Relaxed structures: P63/mmc WSe2(0001) on R-3c TeO3(0001)

9 cells of WSe2(0001) on 4 of TeO3(0001), with [2-1-10] along [11-20]; the film is strained by −1.3% and −1.3% in the plane and +1.0% along its normal. The learned potential PET-MAD placed the film on the substrate, for up to three pairs of terminations. DFT then relaxed up to 6 Å on each side of the interface, with the rest of the substrate held and the rest of the film rigid, and the same atoms of each slab alone.

The interface (108 O, 72 Se, 36 Te and 36 W atoms), relaxed in r2SCAN+rVV10:
252
Lattice="-4.883 8.4577 0 -4.883 -8.4577 0 0 0 60.48" pbc="T T F"
O -5.441 -2.262 7.292
O -3 1.966 7.292
O -4.532 -7.328 7.663
O -2.09 -3.1 7.663
O -3.167 -3.913 7.86
O -0.726 0.316 7.86
Te -4.752 -2.859 8.842
Te -7.468 1.417 8.826
Te -2.31 1.37 8.842
Te -5.026 5.646 8.826
O -5.571 -4.357 9.697
O -3.13 -0.128 9.697
O -8.053 -0.121 9.773
O -5.611 4.107 9.773
O -5.716 -1.55 9.913
O -5.755 1.49 9.852
O -3.275 2.679 9.913
O -3.314 5.719 9.852
O -5.696 -6.952 10.026
O -3.31 -5.697 9.958
O -3.254 -2.723 10.026
O -0.869 -1.468 9.958
Te -7.309 -1.466 11.006
Te -4.868 2.763 11.006
Te -4.872 -5.608 11.101
Te -2.43 -1.379 11.101
O -4.137 -7.037 12.139
O -6.47 -5.543 12.121
O -4.028 -4.254 12.124
O -6.589 -2.865 12.1
O -1.696 -2.809 12.139
O -8.908 -1.317 12.092
O -4.029 -1.314 12.121
O -6.467 -0.102 12.087
O -1.586 -0.026 12.124
O -4.148 1.364 12.1
O -6.467 2.912 12.092
O -4.025 4.127 12.087
Te -9.749 0 13.243
Te -4.9 -0.001 13.242
Te -7.307 4.229 13.243
Te -2.459 4.228 13.242
O -5.761 -4.119 14.328
O -3.319 -2.929 14.328
O -5.57 -1.41 14.328
O -8.202 0.11 14.328
O -3.319 0.11 14.328
O -5.761 1.299 14.328
O -0.877 1.299 14.328
O -8.011 2.819 14.328
O -3.128 2.819 14.328
O -5.761 4.339 14.328
O -3.319 5.528 14.328
O -5.57 7.048 14.328
Te -4.883 -2.819 15.415
Te -7.325 1.41 15.415
Te -2.442 1.41 15.415
Te -4.883 5.639 15.415
O -4.006 -6.938 16.502
O -4.197 -4.229 16.502
O -6.447 -2.709 16.502
O -1.564 -2.709 16.502
O -4.005 -1.52 16.502
O -6.638 0 16.502
O -1.755 0 16.502
O -4.005 1.52 16.502
O -6.447 2.709 16.502
O -1.564 2.709 16.502
O -4.197 4.229 16.502
O -4.006 6.938 16.502
Te -4.883 -5.638 17.589
Te -7.325 -1.41 17.589
Te -2.442 -1.41 17.589
Te -4.883 2.819 17.589
O -5.57 -7.048 18.675
O -3.319 -5.528 18.675
O -5.761 -4.339 18.675
O -8.011 -2.819 18.675
O -3.128 -2.819 18.675
O -5.761 -1.299 18.675
O -0.878 -1.299 18.675
O -8.202 -0.11 18.675
O -3.319 -0.11 18.675
O -5.57 1.41 18.675
O -3.319 2.93 18.675
O -5.761 4.119 18.675
Te -2.442 -4.229 19.762
Te -4.883 0 19.762
Te 0 0 19.762
Te -2.442 4.229 19.762
O -4.005 -4.119 20.849
O -6.447 -2.929 20.849
O -4.197 -1.41 20.849
O -6.447 0.11 20.849
O -1.564 0.11 20.849
O -8.889 1.299 20.849
O -4.005 1.299 20.849
O -6.638 2.819 20.849
O -1.755 2.819 20.849
O -4.005 4.339 20.849
O -6.447 5.528 20.849
O -4.197 7.048 20.849
Te -4.875 -2.816 21.94
Te -2.437 1.409 21.91
Te -7.335 1.414 21.955
Te -4.883 5.628 21.964
O -5.598 -4.22 23.005
O -3.153 -0.002 22.97
O -0.873 1.447 23.032
O -5.762 1.503 23.026
O -3.29 2.74 22.97
O -3.362 -5.76 23.106
O -3.306 -2.73 23.072
O -5.72 -1.486 23.052
O -0.876 -1.507 23.072
O -8.023 0.003 23.07
O -5.551 4.215 23.108
O -3.311 5.735 23.076
Te -5.003 -5.645 24.124
Te -7.284 -1.411 24.14
Te -2.475 -1.341 24.117
Te -4.79 2.735 24.132
O -6.57 -5.495 25.119
O -4.145 1.234 25.066
O -6.563 -2.796 25.237
O -8.886 -1.316 25.226
O -6.455 2.78 25.227
O -4.133 -4.297 25.276
O -1.665 -2.718 25.331
O -3.923 -1.312 25.318
O -6.565 -0.086 25.334
O -1.577 -0.086 25.309
O -4.215 -6.927 25.423
O -4.094 3.975 25.399
Te -7.321 4.201 26.042
Te -9.716 -0.026 26.307
Te -7.347 -4.091 26.448
Te -4.978 0.016 26.434
O -5.156 1.472 27.483
O -3.496 5.435 27.471
O -6.238 -4.888 27.63
O -5.095 -1.377 27.579
O -2.499 -4.25 27.812
O -8.151 0.267 28.436
Se -4.782 -5.442 29.999
Se -6.419 -2.637 29.982
Se -3.158 -2.614 30.035
Se -4.77 0.204 30.043
Se -1.551 0.198 30.002
Se -6.383 3.001 30.038
Se -3.179 3.003 30.027
Se -4.804 5.818 30.002
Se -8.057 0.2 30.116
W -4.804 -3.571 31.685
W -6.369 -0.779 31.687
W -3.163 -0.734 31.718
W -8.041 2.125 31.704
W -4.79 2.06 31.735
W -1.522 2.075 31.69
W -6.41 4.884 31.709
W -3.163 4.904 31.685
W -4.839 7.684 31.692
Se -8.044 0.186 33.323
Se -4.796 -5.435 33.385
Se -6.418 -2.637 33.379
Se -3.17 -2.633 33.377
Se -4.788 0.18 33.413
Se -1.534 0.206 33.389
Se -6.414 3.018 33.411
Se -3.146 3.022 33.377
Se -4.786 5.825 33.386
Se -4.785 -7.343 36.745
Se -6.413 -4.524 36.745
Se -3.158 -4.524 36.745
Se -8.041 -1.705 36.745
Se -4.785 -1.705 36.745
Se -1.53 -1.705 36.745
Se -6.413 1.114 36.745
Se -3.158 1.114 36.745
Se -4.785 3.934 36.745
W -4.785 -3.584 38.427
W -6.413 -0.765 38.427
W -3.158 -0.765 38.427
W -8.041 2.054 38.427
W -4.786 2.054 38.427
W -1.53 2.054 38.427
W -6.413 4.873 38.427
W -3.158 4.873 38.427
W -4.785 7.693 38.427
Se -4.785 -7.343 40.109
Se -6.413 -4.524 40.109
Se -3.158 -4.524 40.109
Se -8.041 -1.705 40.109
Se -4.785 -1.705 40.109
Se -1.53 -1.705 40.109
Se -6.413 1.115 40.109
Se -3.158 1.115 40.109
Se -4.785 3.934 40.109
Se -4.79 -3.585 43.353
Se -6.418 -0.765 43.353
Se -3.162 -0.765 43.353
Se -8.045 2.054 43.353
Se -4.79 2.054 43.353
Se -1.535 2.054 43.353
Se -6.418 4.873 43.353
Se -3.162 4.873 43.353
Se -4.79 7.692 43.353
W -4.79 -7.344 45.035
W -6.418 -4.524 45.035
W -3.163 -4.524 45.035
W -8.046 -1.705 45.035
W -4.79 -1.705 45.035
W -1.535 -1.705 45.035
W -6.418 1.114 45.035
W -3.163 1.114 45.035
W -4.79 3.933 45.035
Se -4.79 -3.585 46.717
Se -6.418 -0.765 46.717
Se -3.162 -0.765 46.717
Se -8.045 2.054 46.717
Se -4.79 2.054 46.717
Se -1.534 2.054 46.717
Se -6.418 4.873 46.717
Se -3.162 4.873 46.717
Se -4.79 7.692 46.717
Se -4.79 -7.354 50.029
Se -6.418 -4.535 50.029
Se -3.162 -4.535 50.029
Se -8.045 -1.716 50.029
Se -4.79 -1.716 50.029
Se -1.535 -1.716 50.029
Se -6.418 1.103 50.029
Se -3.162 1.103 50.029
Se -4.79 3.923 50.029
W -4.79 -3.595 51.705
W -6.418 -0.776 51.705
W -3.162 -0.776 51.705
W -8.045 2.044 51.705
W -4.79 2.044 51.705
W -1.535 2.044 51.705
W -6.418 4.863 51.705
W -3.162 4.863 51.705
W -4.79 7.682 51.705
Se -4.787 -7.354 53.385
Se -6.415 -4.535 53.385
Se -3.159 -4.535 53.385
Se -8.042 -1.715 53.385
Se -4.787 -1.715 53.385
Se -1.532 -1.715 53.385
Se -6.415 1.104 53.385
Se -3.159 1.104 53.385
Se -4.787 3.923 53.385

The strained slab of P63/mmc WSe2(0001) alone (72 Se and 36 W atoms), relaxed in r2SCAN+rVV10:
108
Lattice="-4.883 8.4577 0 -4.883 -8.4577 0 0 0 38.4" pbc="T T F"
Se -4.769 -5.453 7.536
Se -6.396 -2.634 7.536
Se -3.141 -2.634 7.536
Se -8.024 0.185 7.536
Se -4.768 0.185 7.536
Se -1.513 0.185 7.536
Se -6.396 3.004 7.536
Se -3.141 3.004 7.536
Se -4.769 5.824 7.536
W -4.768 -3.574 9.216
W -6.396 -0.754 9.216
W -3.141 -0.754 9.216
W -8.024 2.065 9.216
W -4.768 2.065 9.216
W -1.513 2.065 9.216
W -6.396 4.884 9.216
W -3.14 4.884 9.216
W -4.768 7.703 9.216
Se -4.768 -5.453 10.896
Se -6.396 -2.634 10.896
Se -3.14 -2.634 10.896
Se -8.024 0.185 10.896
Se -4.768 0.185 10.896
Se -1.513 0.185 10.896
Se -6.396 3.004 10.896
Se -3.14 3.004 10.896
Se -4.768 5.824 10.896
Se -4.765 -7.331 14.171
Se -6.393 -4.512 14.171
Se -3.138 -4.512 14.171
Se -8.021 -1.693 14.171
Se -4.765 -1.693 14.171
Se -1.51 -1.693 14.171
Se -6.393 1.127 14.171
Se -3.138 1.127 14.171
Se -4.765 3.946 14.171
W -4.766 -3.572 15.853
W -6.393 -0.753 15.853
W -3.138 -0.753 15.853
W -8.021 2.066 15.853
W -4.766 2.066 15.853
W -1.51 2.066 15.853
W -6.393 4.886 15.853
W -3.138 4.886 15.853
W -4.766 7.705 15.853
Se -4.765 -7.331 17.535
Se -6.393 -4.512 17.535
Se -3.138 -4.512 17.535
Se -8.021 -1.692 17.535
Se -4.765 -1.692 17.535
Se -1.51 -1.692 17.535
Se -6.393 1.127 17.535
Se -3.138 1.127 17.535
Se -4.765 3.946 17.535
Se -4.77 -3.573 20.779
Se -6.398 -0.753 20.779
Se -3.142 -0.753 20.779
Se -8.025 2.066 20.779
Se -4.77 2.066 20.779
Se -1.515 2.066 20.779
Se -6.398 4.885 20.779
Se -3.142 4.885 20.779
Se -4.77 7.704 20.779
W -4.77 -7.331 22.461
W -6.398 -4.512 22.461
W -3.143 -4.512 22.461
W -8.025 -1.693 22.461
W -4.77 -1.693 22.461
W -1.515 -1.693 22.461
W -6.398 1.126 22.461
W -3.143 1.126 22.461
W -4.77 3.945 22.461
Se -4.77 -3.572 24.143
Se -6.397 -0.753 24.143
Se -3.142 -0.753 24.143
Se -8.025 2.066 24.143
Se -4.77 2.066 24.143
Se -1.515 2.066 24.143
Se -6.398 4.885 24.143
Se -3.142 4.885 24.143
Se -4.77 7.704 24.143
Se -4.77 -7.342 27.454
Se -6.398 -4.523 27.454
Se -3.142 -4.523 27.454
Se -8.025 -1.704 27.454
Se -4.77 -1.704 27.454
Se -1.515 -1.704 27.454
Se -6.398 1.116 27.454
Se -3.142 1.116 27.454
Se -4.77 3.935 27.454
W -4.77 -3.583 29.131
W -6.398 -0.763 29.131
W -3.142 -0.763 29.131
W -8.025 2.056 29.131
W -4.77 2.056 29.131
W -1.515 2.056 29.131
W -6.398 4.875 29.131
W -3.142 4.875 29.131
W -4.77 7.694 29.131
Se -4.767 -7.342 30.811
Se -6.395 -4.522 30.811
Se -3.139 -4.522 30.811
Se -8.022 -1.703 30.811
Se -4.767 -1.703 30.811
Se -1.512 -1.703 30.811
Se -6.395 1.116 30.811
Se -3.139 1.116 30.811
Se -4.767 3.935 30.811
